Relaxed structures: In0.9375Ga0.0625As/InAs0.5P0.5 on In0.875Al0.125As(001)

Each layer is strained to the substrate's lattice, and an alloy is one quasirandom cell.

Bulk InAs0.5P0.5, strained in its (001) plane (InAs0.5P0.5), relaxed in r2SCAN+rVV10:
{"group": "C2", "cell": {"a": 12.068, "b": 12.068, "c": 11.855, "beta": 90.0}, "sites": [["As", "4c", 0.125, 0.8732, 0.8732], ["As", "4c", 0.1251, 0.3768, 0.8726], ["As", "4c", 0.1267, 0.125, 0.6229], ["As", "4c", 0.1269, 0.125, 0.1271], ["In", "2a", 0, 0.2502, 0], ["In", "2a", 0, 0.7443, 0], ["In", "2b", 0, 0.2557, 0.5], ["In", "2b", 0, 0.7497, 0.5], ["In", "4c", 0.0026, 0.5029, 0.2543], ["In", "4c", 0.0028, 0.997, 0.2542], ["In", "4c", 0.2443, 0.75, 0.2503], ["In", "4c", 0.2469, 0.5027, 0.004], ["In", "4c", 0.2471, 0.4974, 0.5038], ["In", "4c", 0.2497, 0.7501, 0.7418], ["P", "4c", 0.1231, 0.625, 0.1272], ["P", "4c", 0.1233, 0.625, 0.6228], ["P", "4c", 0.125, 0.3768, 0.3769], ["P", "4c", 0.1251, 0.8732, 0.3775]]}

A superlattice of the two layers (38 As, 1 Ga, 47 In and 10 P atoms), relaxed in r2SCAN:
96
Lattice="8.5334 0 0 0 8.5334 0 0 0 36.049" pbc="T T T"
In 0.012 -0.001 0.785
In 0.002 4.268 0.799
In 4.265 4.299 0.771
In 4.254 8.5 0.758
As 2.141 0.006 2.319
As 2.141 4.26 2.321
As 6.392 4.267 2.305
As 6.392 8.532 2.285
In 6.392 2.129 3.825
In 2.134 6.4 3.831
In 6.399 6.404 3.82
In 2.142 2.133 3.865
As 4.271 6.401 5.347
As 8.529 6.401 5.345
As 4.289 2.132 5.392
As 8.511 2.132 5.377
In 4.293 4.288 6.896
In 8.507 4.285 6.891
In 4.293 8.512 6.898
In 8.507 8.515 6.892
As 2.132 0 8.378
As 2.132 4.266 8.377
As 6.401 4.367 8.473
As 6.401 8.433 8.473
In 2.133 2.132 9.895
In 6.4 2.133 9.894
In 2.133 6.401 9.894
Ga 6.4 6.4 9.896
As 4.367 6.402 11.321
As 8.433 6.402 11.318
As 4.269 2.131 11.411
As 8.531 2.131 11.412
In 4.288 4.289 12.894
In 8.512 4.291 12.891
In 4.293 8.51 12.901
In 8.507 8.508 12.898
As 2.132 4.285 14.396
As 6.402 4.267 14.444
As 2.132 8.515 14.398
As 6.402 -0.001 14.464
In 2.123 2.133 15.919
In 2.134 6.399 15.945
In 6.411 2.143 15.98
In 6.399 6.39 15.975
As 0.02 2.142 17.498
As 4.247 2.143 17.467
As 0.012 6.39 17.484
As 4.255 6.39 17.484
In 4.259 0.004 18.985
In 0.045 4.278 19.041
In 4.223 4.263 19.02
In 0.007 8.521 19.007
P 2.142 4.276 20.508
As 6.392 4.274 20.512
As 2.142 8.526 20.53
As 6.391 8.526 20.517
In 6.399 2.135 22.027
In 2.136 2.187 21.98
In 2.174 6.348 22.012
In 6.357 6.397 22.058
As 4.251 2.149 23.529
As 0.016 2.151 23.526
As 0.014 6.384 23.517
P 4.25 6.382 23.509
In 4.264 4.317 25.02
In 0.051 8.53 25.022
In 4.218 8.481 24.971
In 0.001 4.272 25.07
P 2.149 4.281 26.471
P 6.384 4.284 26.469
P 2.151 8.518 26.475
As 6.385 8.52 26.47
In 2.179 2.136 27.875
In 6.351 2.183 27.921
In 2.137 6.396 27.919
In 6.398 6.353 27.966
As 0.014 2.148 29.375
P 4.249 2.15 29.373
P 0.016 6.382 29.365
P 4.251 6.385 29.369
In 4.216 4.271 30.821
In 0.002 8.48 30.819
In 4.264 8.531 30.769
In 0.052 4.317 30.87
P 2.151 4.287 32.332
As 6.384 4.286 32.314
As 2.15 8.517 32.32
As 6.382 8.514 32.316
In 6.399 2.136 33.809
In 2.136 2.175 33.773
In 2.192 6.362 33.831
In 6.342 6.397 33.869
As 0.012 2.14 35.314
As 4.256 2.139 35.318
As 0.012 6.394 35.314
P 4.255 6.393 35.347
